Relaxed structures: Ta4AlSi

In Ta4AlSi, a fraction x of the Si atoms was replaced by Ge. Every composition used one cell of 12 atoms with 2 of these sites, and the atoms and the lattice relaxed.

Ta4AlSi (I422), relaxed in r2SCAN-L (VASP):
{"group": "I422", "cell": {"a": 6.259, "c": 5.067}, "sites": [["Al", "2a", 0, 0, 0], ["Si", "2b", 0, 0, 0.5], ["Ta", "8j", 0.1603, 0.3397, 0.75]]}

Ta8Al2SiGe (P422), relaxed in PBEsol (our DFT code):
{"group": "P422", "cell": {"a": 6.236, "c": 5.074}, "sites": [["Al", "1a", 0, 0, 0], ["Al", "1d", 0.5, 0.5, 0.5], ["Ge", "1b", 0, 0, 0.5], ["Si", "1c", 0.5, 0.5, 0], ["Ta", "8p", 0.1622, 0.3439, 0.7528]]}

Ta8Al2SiGe (P422), relaxed in LDA (GPAW):
{"group": "P422", "cell": {"a": 6.188, "c": 5.044}, "sites": [["Al", "1a", 0, 0, 0], ["Al", "1d", 0.5, 0.5, 0.5], ["Ge", "1b", 0, 0, 0.5], ["Si", "1c", 0.5, 0.5, 0], ["Ta", "8p", 0.1618, 0.344, 0.7527]]}

Ta8Al2SiGe (P422), relaxed in r2SCAN-L (VASP):
{"group": "P422", "cell": {"a": 6.278, "c": 5.092}, "sites": [["Al", "1a", 0, 0, 0], ["Al", "1d", 0.5, 0.5, 0.5], ["Ge", "1b", 0, 0, 0.5], ["Si", "1c", 0.5, 0.5, 0], ["Ta", "8p", 0.163, 0.3439, 0.7529]]}

Ta8Al2SiGe (P422), relaxed in HSE06 (our DFT code):
{"group": "P422", "cell": {"a": 6.27, "c": 5.085}, "sites": [["Al", "1a", 0, 0, 0], ["Al", "1d", 0.5, 0.5, 0.5], ["Ge", "1b", 0, 0, 0.5], ["Si", "1c", 0.5, 0.5, 0], ["Ta", "8p", 0.1634, 0.3435, 0.7526]]}

Ta4AlGe (I422), relaxed in r2SCAN-L (VASP):
{"group": "I422", "cell": {"a": 6.298, "c": 5.115}, "sites": [["Al", "2a", 0, 0, 0], ["Ge", "2b", 0, 0, 0.5], ["Ta", "8j", 0.1587, 0.3413, 0.75]]}
